Relaxed crystal structures

InNb3O9 (Cc), relaxed in r2SCAN:
{"group": "Cc", "cell": {"a": 23.421, "b": 4.914, "c": 5.656, "beta": 99.88}, "sites": [["Nb", "4a", 0.076, 0.2466, 0.118], ["In", "4a", 0.1878, 0.2491, 0.8352], ["Nb", "4a", 0.3032, 0.2465, 0.5727], ["Nb", "4a", 0.4242, 0.2432, 0.3656], ["O", "4a", -0.0041, 0.3964, -0.0232], ["O", "4a", 0.0543, 0.9534, 0.8524], ["O", "4a", 0.1052, 0.555, 0.3029], ["O", "4a", 0.155, 0.9046, 0.6356], ["O", "4a", 0.2299, 0.5829, 0.0534], ["O", "4a", 0.2765, 0.944, 0.3749], ["O", "4a", 0.3351, 0.5645, 0.8367], ["O", "4a", 0.3831, 0.9405, 0.1655], ["O", "4a", 0.4357, 0.5442, 0.6139]]}

LiNb2O5 (P-1), relaxed in r2SCAN:
{"group": "P-1", "cell": {"a": 5.781, "b": 5.174, "c": 7.272, "alpha": 88.75, "beta": 107.44, "gamma": 63.86}, "sites": [["Nb", "1a", 0, 0, 0], ["Nb", "1b", 0, 0, 0.5], ["Nb", "2i", 0.2621, 0.3708, 0.2295], ["Li", "2i", 0.2914, 0.355, 0.7343], ["O", "2i", 0.0177, 0.7944, 0.257], ["O", "2i", 0.1647, 0.2401, 0.4363], ["O", "2i", 0.1637, 0.5756, 0.9551], ["O", "2i", 0.3872, 0.6726, 0.6549], ["O", "2i", 0.3528, 0.9957, 0.143]]}

LiNb2O5 (P-1), no spin, relaxed in r2SCAN:
{"group": "P-1", "cell": {"a": 5.758, "b": 5.089, "c": 7.363, "alpha": 88.44, "beta": 108.19, "gamma": 63.88}, "sites": [["Nb", "1a", 0, 0, 0], ["Nb", "1b", 0, 0, 0.5], ["Nb", "2i", 0.253, 0.3862, 0.2269], ["Li", "2i", 0.2921, 0.3489, 0.7337], ["O", "2i", -0.0021, 0.8175, 0.2586], ["O", "2i", 0.1592, 0.242, 0.4322], ["O", "2i", 0.1623, 0.5699, 0.9489], ["O", "2i", 0.3862, 0.6657, 0.6501], ["O", "2i", 0.3523, 0.9998, 0.1446]]}
